Relaxed surfaces of Y2Ti3O9 (Pnma)

Miller indices refer to the conventional cell with roughly a = 16.6 Å, b = 7.7 Å, c = 5.3 Å. A slab's termination, or an adsorbate's site, needn't be the most stable one. Unless it was free, the lattice is the bulk crystal's, which may come from another functional.

A (321) slab (144 O, 48 Ti and 32 Y atoms), relaxed in r2SCAN:
224
Lattice="12.9945 0 0 -0.1932 18.8116 0 0 0 25.7614" pbc="T T F"
O 11.82 14.254 7.656
O 6.976 3.652 7.833
O 2.498 6.604 7.807
O 7.575 8.56 7.774
O 11.441 1.098 7.872
O 3.303 1.873 7.937
O 12.075 5.303 7.861
O 3.541 11.857 7.859
O 7.432 17.512 7.915
O 11.192 10.34 8.019
O 7.006 13.414 8.05
O 2.537 16.558 7.955
O 9.685 4.422 8.296
O 0.714 11.043 8.28
O 4.89 17.34 8.52
O 9.315 14.344 8.646
O 3.547 4.313 8.731
O 11.74 7.817 8.683
Y 9.488 9.136 8.743
Ti 10.955 15.352 8.68
O 11.828 17.057 8.742
Y 2.985 18.621 8.724
Ti 12.458 0.08 8.785
Y 5.231 2.837 8.821
Ti 8.33 3.205 8.83
Y 11.813 3.175 8.84
Ti 10.644 5.946 8.819
Ti 3.847 6.239 8.849
Y 11.858 12.383 8.758
O 0.703 1.708 8.908
Y 0.675 6.43 8.926
O 4.993 7.825 8.85
Ti 6.32 9.057 8.857
Ti 12.642 9.542 8.914
Ti 2.171 12.149 8.876
Ti 3.751 15.814 8.917
Ti 2.22 2.963 9.022
O 7.934 10.834 8.966
Ti 8.319 12.656 9.049
Y 7.555 15.667 9.032
Ti 6.418 18.461 8.984
Y 5.167 12.722 9.077
O 7.309 1.474 9.22
O 3.17 13.97 9.312
O 0.821 4.272 9.651
O 9.357 7.064 9.776
O 1.13 8.557 9.813
O 4.858 0.727 9.865
O 9.977 2.308 9.888
O 5.629 14.856 9.907
O 5.412 10.635 9.968
O 5.522 5.501 10.06
O 10.054 12.05 10.056
O 0.555 12.95 10.088
O 9.512 16.653 10.064
O 1.256 18.239 10.07
O 11.275 5.12 10.333
O 11.549 14.746 10.309
O 3.121 6.707 10.442
O 2.696 11.355 10.418
O 11.874 0.269 10.538
O 7.878 3.851 10.502
O 6.991 8.558 10.522
O 12.171 10.395 10.459
O 6.983 17.688 10.492
O 2.75 2.259 10.582
O 7.329 12.833 10.576
O 3.284 16.439 10.57
O 5.469 2.938 11.04
O 9.475 9.52 10.954
O 12.238 2.794 11.215
Y 11.702 16.869 11.243
O 0.863 15.638 11.266
Y 0.908 1.229 11.402
O 0.649 6.418 11.353
Y 5.151 7.44 11.353
Ti 1.842 7.879 11.383
Y 7.475 10.679 11.364
O 4.745 12.814 11.405
Ti 10.642 1.621 11.451
Ti 0.026 4.577 11.502
Ti 6.262 4.692 11.458
Ti 8.675 7.711 11.512
Ti 4.291 10.869 11.53
Ti -0.094 14.056 11.513
Ti 8.549 17.201 11.474
Ti 4.376 1.403 11.577
Y 7.523 1.727 11.609
O 3.547 9.052 11.627
Ti 10.608 11.092 11.552
Ti 6.255 14.181 11.617
Ti 1.883 17.249 11.616
O 9.28 0.263 11.705
Y 9.521 4.848 11.742
Y 3.116 14.385 11.653
O 7.664 15.418 11.665
O 7.595 6.178 11.756
Y 0.908 11.187 11.787
O 3.052 0.062 12.098
O 11.885 12.408 12.162
O 9.542 2.757 12.465
O 10.012 7.005 12.509
O 0.32 17.956 12.512
O 5.749 0.702 12.582
O 1.337 4.035 12.608
O 1.402 13.305 12.561
O 5.105 5.431 12.722
O 1.062 9.087 12.656
O 5.683 10.374 12.657
O 9.165 11.482 12.741
O 10.014 16.811 12.716
O 5.128 15.179 12.755
O 7.054 3.518 13.045
O 11.94 5.15 13.006
O 7.904 8.847 13.021
O 11.963 14.898 13.039
O 11.385 9.956 13.105
O 3.012 11.243 13.105
O 11.512 0.816 13.18
O 3.754 2.373 13.249
O 2.672 7.024 13.2
O 2.737 16.294 13.153
O 7.057 13.325 13.252
O 7.527 17.573 13.296
O 5.184 7.922 13.6
O 1.215 1.455 13.664
Y 3.166 9.142 13.974
O 9.474 14.152 14.005
Y 7.547 15.481 14.02
O 7.982 1.255 14.057
Ti 2.191 3.08 14.145
O 9.405 4.911 14.096
Y 0.958 5.945 14.108
Ti 10.814 6.149 14.144
O 0.527 11.277 14.134
Ti 12.885 0.115 14.184
Ti 4.168 6.274 14.249
Ti 6.461 9.237 14.209
Ti 12.777 9.46 14.231
Ti 8.394 12.619 14.249
Y 9.545 18.603 14.152
Ti 8.519 3.129 14.288
Ti 10.806 15.638 14.304
Ti 4.048 15.752 14.26
Ti 6.427 18.708 14.311
Y 3.359 0.289 14.359
O 12.323 7.516 14.356
Y 9.594 9.651 14.397
Ti 2.232 12.45 14.379
Y 11.917 12.889 14.408
O 3.425 13.912 14.408
Y 5.366 3.46 14.518
O 3.211 4.691 14.496
O 4.83 17.535 14.546
O 11.599 17.391 14.721
O 7.594 10.809 14.807
O 5.388 1.249 15.224
O 0.79 3.891 15.192
O 9.74 7.496 15.185
O 10.077 11.772 15.24
O 1.324 18.071 15.18
O 10.086 2.641 15.269
O 1.378 8.974 15.344
O 4.897 9.934 15.303
O 0.953 13.622 15.32
O 9.19 16.479 15.259
O 5.793 15.209 15.429
O 5.52 5.583 15.453
O 2.818 2.091 15.691
O 7.557 3.676 15.698
O 3.519 7.379 15.674
O 7.015 8.279 15.705
O 11.547 14.828 15.702
O 11.656 9.694 15.794
O 12.404 0.79 15.896
O 11.44 5.473 15.855
O 2.944 11.773 15.949
O 7.092 18.021 15.873
O 7.712 13.265 15.985
O 3.253 16.057 16.111
O 0.904 6.359 16.45
O 9.953 0.044 16.541
Y 9.514 4.662 16.729
Y 11.901 7.607 16.684
Ti 8.749 7.673 16.713
Ti 1.854 17.366 16.739
Ti 10.651 1.869 16.777
Ti 0.323 4.515 16.844
O 9.134 9.496 16.795
Ti 4.427 10.788 16.847
Y 3.399 13.899 16.835
Ti 1.903 8.181 16.885
Ti 10.748 11.273 16.904
O 12.075 12.504 16.911
Ti 0.227 14.091 16.912
Ti 6.424 14.383 16.942
Ti 8.739 17.124 16.931
Y 5.255 17.154 16.921
Y 11.838 17.492 16.941
O 3.371 18.621 16.854
Ti 4.804 1.438 16.976
Y 1.089 1.708 17.038
O 5.24 3.273 17.019
Y 5.21 7.946 17.003
Y 7.58 11.193 17.019
O 0.527 16.017 17.031
Ti 6.113 4.978 17.081
O 7.754 5.985 17.115
O 5.329 12.513 17.078
O 12.178 2.989 17.241
O 3.36 9.287 17.482
O 7.383 15.908 17.465
O 10.063 6.915 17.712
O 5.876 9.989 17.743
O 9.636 2.817 17.846
O 1.537 3.772 17.806
O 0.771 18.456 17.824
O 5.821 0.419 17.89
O 0.533 8.473 17.903
O 4.994 15.026 17.901
O 10.093 16.677 17.929
O 9.493 11.77 17.988
O 1.576 13.725 17.954
O 5.249 6.076 18.106

A (311) slab (144 O, 48 Ti and 32 Y atoms), relaxed in r2SCAN with the first 98 atoms held:
224
Lattice="9.2566 0 0 -0.2712 20.9049 0 0 0 30.1251" pbc="T T F"
O 8.778 8.564 11.872
O 1.727 5.17 11.993
O 3.238 3.005 12.283
O 6.109 9.75 12.333
O -0.078 16.844 12.297
Y 9.083 6.296 12.647
Y 4.26 16.695 12.714
Y 5.837 20.289 12.655
O 6.739 7.106 12.821
Y 1.244 9.748 12.768
O 0.972 19.867 12.756
O 4.164 5.923 12.887
O 0.187 14.225 12.865
O 7.11 12.9 12.986
O 3.598 0.205 13.086
O 1.821 7.576 13.118
O 8.226 0.411 13.25
Ti 7.427 8.869 13.345
O 5.105 14.621 13.255
Ti 2.691 19.346 13.314
Ti 4.553 1.897 13.373
Ti 5.99 5.383 13.359
Ti 9.018 12.324 13.405
Ti 1.226 15.835 13.359
O 3.754 10.354 13.469
O 6.604 17.049 13.463
O 0.903 3.19 13.6
O 8.383 10.56 13.632
O 4.599 18.77 13.733
O 7.816 4.842 13.831
O 5.242 3.66 13.897
O 2.265 17.445 13.853
Y 1.48 1.018 13.951
O 1.481 11.803 13.962
Y 7.449 14.975 14.005
Y 2.898 4.47 14.071
Y 5.873 11.381 14.063
O 5.871 1.015 14.385
O 8.743 7.76 14.435
O 2.531 14.826 14.422
O 0.997 5.595 14.726
O 3.203 2.201 14.846
O 6.459 9.192 14.934
Ti 7.591 0.591 15.019
O 4.15 12.522 15.012
O 0.094 15.868 14.951
O 6.883 19.581 15.013
Ti 9.121 4.037 15.056
Ti 1.395 7.483 15.092
O 1.831 9.397 15.098
Ti 2.799 11.019 15.05
Ti 4.357 14.489 15.056
O 4.565 16.457 15.099
Ti 5.915 17.96 15.061
O 8.62 13.111 15.16
O 2.255 19.787 15.177
O 5.783 5.873 15.265
O 7.989 2.479 15.386
O 0.242 0.314 15.676
O 3.114 7.058 15.726
O 6.183 14.153 15.69
Y 6.088 3.604 16.04
Y 2.842 17.598 16.048
Y 1.265 14.004 16.107
O 7.233 17.175 16.149
O 3.743 4.414 16.214
Y 7.506 7.056 16.161
O 1.169 3.232 16.28
O 6.449 11.534 16.258
O 4.115 10.209 16.378
O 8.082 4.884 16.511
O 0.332 18.419 16.479
O 2.11 11.93 16.648
O 4.96 18.625 16.642
Ti 4.432 6.177 16.738
Ti 8.953 16.655 16.707
Ti 2.995 2.691 16.752
Ti 6.023 9.633 16.797
Ti 7.488 13.144 16.752
Ti 1.287 20.11 16.766
O 0.759 7.663 16.862
O 3.609 14.358 16.856
O 7.165 0.498 16.993
O 5.387 7.869 17.025
O 1.604 16.078 17.125
O 4.821 2.15 17.224
O 8.527 14.754 17.246
O 2.247 0.968 17.29
Y 7.47 19.231 17.343
O 7.742 9.112 17.355
Y 4.454 12.284 17.397
Y 9.159 1.778 17.464
Y 2.877 8.689 17.456
O 5.748 5.068 17.828
O 8.793 12.135 17.814
O 2.605 19.229 17.778
O 7.258 2.904 18.118
O -0.064 20.415 18.239
O 1.439 1.864 7.605
O 6.211 11.522 8.016
O 3.827 3.919 8.224
Ti 2.982 2.405 8.364
O 8.263 4.031 8.51
O 2.688 11.019 8.493
O 5.377 18.43 8.494
O 4.296 1.269 9.027
O 8.975 12.086 8.957
Y -0.028 2.189 9.079
O 0.703 9.532 9.194
Ti 7.348 11.179 9.248
Y 4.428 12.182 9.245
O 7.557 0.702 9.428
Y 2.853 8.926 9.4
Y 7.168 19.352 9.406
O 3.069 16.892 9.493
O 7.371 9.217 9.666
Ti 1.369 11.504 9.693
O 6.187 3.113 9.837
O 2.216 13.178 9.841
O 0.889 15.422 9.779
O 2.058 3.041 9.919
O 4.78 10.068 9.866
O 8.106 17.384 9.928
Ti 4.391 18.319 9.917
Ti 5.825 1.265 9.996
Ti 7.584 4.561 10.027
Ti 8.938 8.268 10.035
O 4.031 6.388 10.122
O 7.992 6.536 10.145
Ti 2.659 15.113 10.09
O 0.222 19.763 10.055
O 6.773 12.656 10.294
O 4.545 14.36 10.305
Y 4.274 4.206 10.385
O 1.489 7.449 10.468
Y 1.074 17.639 10.503
O 5.269 20.11 10.45
Y 8.823 13.825 10.637
Y 5.897 7.515 10.811
O 2.417 10.417 11.027
O 5.524 17.411 11.021
O 8.866 3.808 11.055
O 6.136 5.134 11.393
O 3.888 8.369 11.55
O 0.242 11.864 11.54
O 7.145 15.151 11.522
O 3.001 18.559 11.545
O 0.77 1.393 11.552
Ti 5.711 13.707 11.613
Ti 7.423 17.067 11.572
Ti -0.258 20.524 11.643
Ti 1.352 3.231 11.667
Ti 2.857 6.786 11.678
Ti 4.339 10.248 11.715
O 4.708 12.115 11.721
O 7.515 19.245 11.669
O 5.579 1.482 11.835
O 2.453 15.677 11.822
O 6.277 13.304 18.239
O 3.34 6.549 18.256
Ti 7.634 4.858 18.421
Ti 9.038 8.444 18.36
O 3.93 16.89 18.37
Ti 4.399 18.73 18.382
Ti 6.126 1.375 18.507
O 8.164 6.693 18.507
O 1.166 9.68 18.486
O 5.729 10.434 18.492
Ti 2.95 15.27 18.493
Ti 1.374 11.855 18.566
O 1.587 13.791 18.558
O 8.465 17.076 18.624
O 2.869 3.105 18.703
O 4.745 20.657 18.851
O 0.143 4.467 19.011
O 3.172 11.426 19.073
O 6.212 18.558 19.064
Y 3.173 0.94 19.289
Y -0.16 14.969 19.426
Y 7.541 11.343 19.634
O 0.807 1.78 19.67
Y 4.627 4.177 19.731
O 3.494 8.784 19.696
O 4.177 14.588 19.685
O 7.506 0.609 19.769
O 5.079 2.068 19.88
Ti 1.325 3.582 20.048
Ti 3.12 6.941 20.044
O 8.384 9.022 20.043
Ti 6.025 13.862 19.957
O 1.892 16.129 19.952
Ti 8.977 20.795 20.022
O 7.006 5.014 20.246
O 0.545 11.563 20.164
O 6.512 15.764 20.153
O 2.667 5.062 20.364
Ti 4.459 10.525 20.386
O 7.778 13.469 20.358
Ti 7.546 17.369 20.427
O 3.803 18.633 20.369
O 5.439 12.228 20.5
O 1.38 7.472 20.579
O 1.609 20.598 20.619
O 8.264 19.31 20.737
O 4.805 6.662 20.769
Y 4.506 16.544 20.827
Y 9.125 5.958 20.861
Y 5.87 19.958 20.864
Y 1.412 9.738 20.964
O 6.175 9.868 21.262
O 8.879 16.365 21.317
O 0.562 4.059 21.558
O 6.19 17.876 21.588
Ti 2.771 19.56 21.574
Ti 6.067 5.786 21.682
Ti 7.603 8.863 21.732
O 3.337 10.498 21.691
Ti 1.514 16.621 21.709
O 5.214 4.367 22.054
O 7.567 6.975 22.148
O 4.119 20.567 22.101
O 2.978 15.887 22.313
O 1.74 18.301 22.382
O 8.973 9.615 22.479

A (501) slab (144 O, 48 Ti and 32 Y atoms), relaxed in r2SCAN with the first 96 atoms held:
224
Lattice="7.6131 0 0 0 31.0056 0 0 0 27.607" pbc="T T F"
Ti 0.057 9.76 11.479
Ti 3.75 9.76 11.479
O 0.505 17.782 11.542
O 3.301 17.782 11.542
Ti 0.057 25.221 11.505
Ti 3.75 25.221 11.505
O 1.903 9.428 11.613
O 4.312 27.157 11.66
O 7.108 27.157 11.66
O 5.71 24.88 11.942
O 1.903 13.733 12.06
Y 1.903 4.067 12.177
Y 1.903 19.421 12.269
O 5.71 29.373 12.282
O 0.233 11.473 12.424
O 3.573 11.473 12.424
Ti 0 13.413 12.413
Ti 3.807 13.413 12.413
O 4.04 15.353 12.402
O 7.38 15.353 12.402
O 4.065 20.995 12.364
O 7.354 20.995 12.364
Ti 0 28.916 12.413
Ti 3.807 28.916 12.413
O 0.259 5.831 12.462
O 3.548 5.831 12.462
O 1.903 28.458 12.544
Y 5.71 7.404 12.556
Y 5.71 22.758 12.649
O 5.71 13.093 12.766
O 1.903 1.945 12.883
O 5.71 17.397 13.213
O 0.505 30.674 13.166
O 3.301 30.674 13.166
Ti 3.863 1.604 13.321
Ti 7.556 1.604 13.321
O 4.312 9.044 13.284
O 7.108 9.044 13.284
Ti 3.863 17.066 13.347
Ti 7.556 17.066 13.347
O 1.903 16.522 13.46
O 0.233 25.312 13.459
O 3.573 25.312 13.459
Y 5.71 26.58 13.545
O 5.71 1.337 13.559
O 4.065 3.457 13.63
O 7.354 3.457 13.63
Y 5.71 10.989 13.599
Y 1.903 11.365 14.008
O 0.259 18.898 13.977
O 3.548 18.898 13.977
O 1.903 21.017 14.048
O 5.71 5.832 14.147
Y 1.903 26.78 14.062
O 4.04 28.048 14.148
O 7.38 28.048 14.148
Ti 0.057 5.289 14.26
Ti 3.75 5.289 14.26
O 0.505 13.311 14.323
O 3.301 13.311 14.323
Ti 0.057 20.751 14.286
Ti 3.75 20.751 14.286
O 1.903 4.957 14.394
O 4.312 22.686 14.441
O 7.108 22.686 14.441
O 5.71 20.409 14.724
O 1.903 9.262 14.841
Y 1.903 30.602 14.958
Y 1.903 14.951 15.051
O 4.065 16.524 15.145
O 7.354 16.524 15.145
O 5.71 24.903 15.063
O 0.259 1.36 15.243
O 3.548 1.36 15.243
O 0.233 7.002 15.205
O 3.573 7.002 15.205
Ti 0 8.942 15.194
Ti 3.807 8.942 15.194
O 4.04 10.882 15.183
O 7.38 10.882 15.183
Ti 0 24.445 15.194
Ti 3.807 24.445 15.194
Y 5.71 2.933 15.338
O 1.903 23.987 15.325
Y 5.71 18.287 15.43
O 5.71 8.622 15.547
O 1.903 28.48 15.665
O 0.505 26.203 15.947
O 3.301 26.203 15.947
O 5.71 12.926 15.994
O 4.312 4.573 16.065
O 7.108 4.573 16.065
Ti 3.863 12.595 16.128
Ti 7.556 12.595 16.128
Ti 3.863 28.139 16.102
Ti 7.556 28.139 16.102
O 5.71 26.037 7.365
O 1.903 25.544 7.674
Ti 3.816 26.156 7.867
Ti 7.604 26.156 7.867
O 3.81 27.898 8.207
O 7.61 27.898 8.207
O 1.903 29.963 8.335
Y 1.903 20.379 8.622
O 4.135 0.57 8.839
O 7.285 0.57 8.839
O 0.55 22.212 8.832
O 3.256 22.212 8.832
Ti 0.131 29.804 8.794
Ti 3.675 29.804 8.794
O 1.903 18.191 9.118
O 5.71 29.423 9.141
O 5.71 2.639 9.469
O 3.958 19.805 9.513
O 7.461 19.805 9.513
Y 1.903 23.752 9.505
O 4.122 25.572 9.495
O 7.298 25.572 9.495
Y 1.903 8.713 9.57
O 0.18 16.044 9.631
O 3.627 16.044 9.631
O 1.903 1.975 9.728
O 0.224 10.149 9.695
O 3.583 10.149 9.695
Ti 3.852 2.388 9.758
Ti 7.568 2.388 9.758
Ti 3.809 17.836 9.79
Ti 7.611 17.836 9.79
O 1.903 6.438 9.942
O 5.71 17.59 9.86
Y 5.71 27.316 9.903
Y 5.71 11.92 10.045
O 0.394 4.112 10.379
O 3.412 4.112 10.379
Ti 3.943 21.427 10.425
Ti 7.477 21.427 10.425
O 4.35 13.439 10.541
O 7.07 13.439 10.541
O 5.71 21.974 10.47
Y 5.71 0.047 10.645
O 5.71 5.863 10.586
Ti 0.013 6.027 10.638
Ti 3.794 6.027 10.638
O 0.295 29.753 10.626
O 3.512 29.753 10.626
Y 5.71 15.353 10.67
O 1.903 20.983 10.731
O 4.017 7.847 10.82
O 7.402 7.847 10.82
Y 1.903 15.749 11.138
O 0.258 23.468 11.172
O 3.548 23.468 11.172
O 1.903 25.587 11.195
Y 1.903 0.28 11.291
O 4.031 1.473 11.322
O 7.388 1.473 11.322
O 5.71 10.23 11.403
O 1.903 12.045 16.175
O 0.167 20.901 16.246
O 3.639 20.901 16.246
Y 5.71 21.993 16.315
O 5.71 27.808 16.376
O 4.065 29.926 16.423
O 7.355 29.926 16.423
Y 5.71 6.644 16.535
O 0.296 14.406 16.743
O 3.511 14.406 16.743
O 5.71 1.393 16.873
Y 1.903 22.129 16.883
Y 1.903 7.062 16.978
O 1.903 16.605 17.028
O 4.14 23.665 16.965
O 7.279 23.665 16.965
O 1.903 0.402 17.133
O 0.555 8.913 17.05
O 3.252 8.913 17.05
Ti 0.117 0.872 17.219
Ti 3.689 0.872 17.219
Ti 0.013 16.228 17.155
Ti 3.794 16.228 17.155
O 4.343 18.192 17.233
O 7.077 18.192 17.233
O 5.71 15.784 17.534
Y 1.903 10.528 17.625
Y 1.903 25.994 17.691
Ti 0.012 4.505 17.827
Ti 3.795 4.505 17.827
O 1.903 4.755 17.752
O 4.011 12.095 17.902
O 7.408 12.095 17.902
O 3.984 6.303 17.987
O 7.435 6.303 17.987
O 1.903 19.651 17.982
O 5.71 20.397 17.963
O 0.139 2.546 18.101
O 3.667 2.546 18.101
Y 5.71 13.588 18.078
O 0.281 27.853 18.084
O 3.525 27.853 18.084
Y 5.71 29.527 18.122
Ti 3.836 19.959 18.166
Ti 7.584 19.959 18.166
O 1.903 23.944 18.408
O 5.71 4.173 18.483
O 4.369 0.132 18.781
O 7.051 0.132 18.781
O 0.363 21.829 18.762
O 3.443 21.829 18.762
Ti 3.928 23.564 18.768
Ti 7.491 23.564 18.768
Y 5.71 1.989 18.992
O 0.112 16.35 19.029
O 3.695 16.35 19.029
Y 5.71 17.643 19.033
Y 1.903 17.718 19.112
O 5.71 23.458 19.255
O 0.04 25.525 19.381
O 3.767 25.525 19.381
O 3.9 18.986 19.668
O 7.519 18.986 19.668
Ti 0.025 27.238 19.728
Ti 3.781 27.238 19.728
O 5.71 27.873 19.91
O 1.903 27.413 20.225

A (511) slab (144 O, 48 Ti and 32 Y atoms), relaxed in r2SCAN with the first 100 atoms held:
224
Lattice="9.2566 0 0 -3.5375 27.1492 0 0 0 28.1659" pbc="T T F"
O 5.477 15.848 11.801
Ti 7.548 6.983 11.919
Ti 5.752 20.525 11.943
O 6.178 22.501 11.896
O 7.831 0.408 12.004
O 5.912 25.179 12
O 2.516 13.813 12.132
Ti -0.075 1.873 12.343
Y 4.475 5.987 12.258
Y 2.821 11.424 12.316
Y 2.606 19.447 12.345
Ti -1.872 15.416 12.367
O -1.785 19.882 12.353
O 1.839 22.787 12.373
Y 0.993 24.93 12.367
O 3.898 8.178 12.462
O 7.159 11.003 12.455
O 3.193 17.11 12.642
O 0.893 3.455 12.702
O -0.39 5.877 12.679
O 0.477 12.164 12.686
Ti -0.271 10.362 12.777
Ti -2.04 23.936 12.777
O 5.521 3.613 12.912
O -1.02 8.559 12.867
O -0.152 14.847 12.875
O -1.436 17.268 12.851
O 1.555 9.72 13.099
O 4.816 12.545 13.091
O 1.243 0.841 13.201
Y 6.108 1.276 13.208
Ti 1.329 5.307 13.186
Y 5.893 9.3 13.238
Ti -0.467 18.85 13.211
Y 4.183 22.942 13.187
O 3.338 25.085 13.181
Y 4.239 14.736 13.295
O 6.198 6.91 13.421
O 0.883 20.315 13.549
Ti 2.962 0.198 13.61
Ti 1.166 13.741 13.634
O -0.735 22.693 13.553
O -1.001 25.372 13.657
O 3.598 1.963 13.831
O 3.238 4.875 13.753
O 5.354 20.848 13.839
O 1.333 26.684 13.872
O 8.226 2.121 14.04
O 1.727 7.044 14.013
Ti 2.86 8.635 14.083
O 6.749 15.148 14.125
Ti 1.091 22.209 14.083
O 3.992 10.226 14.153
O 2.121 15.306 14.335
O 0.848 17.734 14.294
O 6.084 23.57 14.327
O 2.482 12.394 14.413
Ti 4.553 3.529 14.532
O 3.183 19.047 14.509
Ti 2.757 17.071 14.556
O 2.917 21.725 14.613
O 1.298 24.103 14.617
O -0.479 10.36 14.745
Y 1.48 2.534 14.871
Y -0.174 7.97 14.928
Ti 4.39 11.962 14.979
Y -0.389 15.993 14.958
O 4.476 16.428 14.965
O -1.156 19.333 14.985
Y -2.002 21.476 14.979
Ti 2.649 25.569 14.955
O 0.903 4.724 15.075
O 4.164 7.549 15.067
O 7.155 0.001 15.315
O 5.871 2.423 15.291
O 6.739 8.71 15.299
O 0.198 13.656 15.254
Ti 5.99 6.908 15.389
Ti 4.221 20.482 15.389
O 2.526 0.16 15.524
O 5.242 5.105 15.48
O 6.109 11.393 15.487
O 4.826 13.814 15.464
O 7.816 6.266 15.711
O 1.821 9.091 15.704
Ti 7.591 1.853 15.799
Ti 5.794 15.396 15.823
Y 1.188 19.488 15.799
O 0.342 21.632 15.793
O 3.967 24.537 15.813
Y -0.425 24.971 15.821
Y 2.898 5.846 15.85
Y 1.244 11.282 15.908
O 3.203 3.456 16.034
Ti 7.427 10.287 16.247
O -2.112 16.861 16.162
O 5.526 19.24 16.166
Ti 5.686 23.893 16.223
O 5.26 21.918 16.27
O 0.242 1.421 16.365
O 6.234 21.603 7.758
O 5.672 0.634 8.731
Ti -1.774 20.807 8.66
O 1.443 5.059 8.901
O 5.531 9.154 8.927
O -0.668 19.149 8.947
O -2.281 24.608 9.137
O -0.963 22.333 9.207
O -0.156 26.067 9.273
Ti -0.499 24.148 9.475
O 5.428 17.249 9.585
O 0.95 14.192 9.697
Y 5.804 22.916 9.667
Y 7.522 1.125 9.816
Ti 2.915 5.478 9.787
Y 7.611 9.342 9.799
O 7.086 11.552 9.812
Y 5.828 15.006 9.838
Ti 1.016 19.148 9.83
O 1.332 23.635 9.837
O 4.872 26.266 9.831
O 3.765 7.08 9.933
Ti 4.668 0.058 10.047
O 3.552 15.516 10.014
O 2.63 18.283 10.095
O 6.37 20.562 10.073
O 1.629 20.821 10.089
Ti 2.561 13.783 10.244
O 4.297 4.319 10.336
O -0.846 7.108 10.268
O 2.104 12.006 10.308
O 4.688 13.133 10.282
Y -0.106 5.025 10.428
Ti 4.636 8.789 10.352
O 7.685 3.286 10.468
Y -2.147 26.488 10.541
O 0.468 1.436 10.605
Y -0.216 12.546 10.583
O -1.57 16.028 10.551
Y -2.136 18.107 10.677
Ti 2.4 22.448 10.67
O 3.91 23.696 10.719
Ti 4.002 17.125 10.784
O -0.055 10.283 10.889
O 2.29 26.108 10.919
O 5.605 1.758 11.035
Ti 5.895 3.661 11.062
O 6.488 5.473 11.243
O 6.253 8.332 11.195
Ti 5.944 12.079 11.194
O 4.655 10.47 11.251
O -0.868 24.316 11.264
O 2.039 5.574 11.401
O 7.072 13.657 11.401
Ti 4.181 25.634 11.382
O 0.469 18.723 11.468
O 3.81 21.244 11.623
O 5.014 18.867 11.66
O -0.189 27.091 11.677
O 2.393 17.413 16.434
O -2.888 25.605 16.439
O -1.65 23.208 16.476
O 1.745 25.847 16.687
O 7.865 3.582 16.825
O 3.725 11.642 16.791
Ti -1.907 18.78 16.833
Ti -0.237 5.201 16.922
O 1.078 6.8 16.939
O 3.02 20.175 16.892
O -0.519 8.953 16.977
O -0.852 11.824 16.985
Ti -0.226 13.7 17.033
O 0.18 15.458 17.191
O -0.102 18.246 17.226
O 5.793 6.986 17.304
Ti 1.654 0.107 17.36
O 7.17 14.139 17.353
O -1.698 20.729 17.404
O 5.059 15.786 17.541
Ti -0.182 22.145 17.508
Y 4.334 26.159 17.49
O 7.089 1.149 17.601
Y 5.949 4.771 17.609
Y 5.946 12.32 17.586
O 1.45 12.921 17.713
Y 4.212 18.041 17.7
O 1.09 4.093 17.831
Ti 1.113 8.517 17.804
Ti 2.972 3.468 17.86
O 3.643 5.177 17.911
O 6.537 10.167 17.9
O -0.586 26.094 17.914
O 0.534 23.761 17.965
O 5.197 23.904 18.071
O 2.185 1.747 18.199
O 7.949 5.757 18.311
O 1.984 10.279 18.262
Ti 2.794 11.923 18.315
Ti 1.159 17.1 18.297
O 6.506 18.17 18.344
O 4.817 2.962 18.419
Y 7.387 7.966 18.382
Ti 1.224 25.595 18.395
Y -0.193 2.24 18.493
O 0.809 20.997 18.465
Y 5.672 21.385 18.49
O 0.215 0.039 18.568
Y -1.952 16.193 18.597
Ti 2.598 20.396 18.679
O 2.114 18.595 18.865
O 3.236 22.166 18.882
Ti 5.929 1.596 18.984
O 4.22 13.018 18.988
O 2.844 16.067 18.975
Ti 4.281 15.018 19.051
O 4.368 19.814 19.077
O 3.007 25.137 19.077
O 0.226 8.162 19.233
O 5.017 0.061 19.339
O -0.022 16.667 19.499
Ti 4.1 23.588 19.501
O 7.267 2.344 19.872
O 5.672 15.464 20.002
O 5.384 22.709 20.319
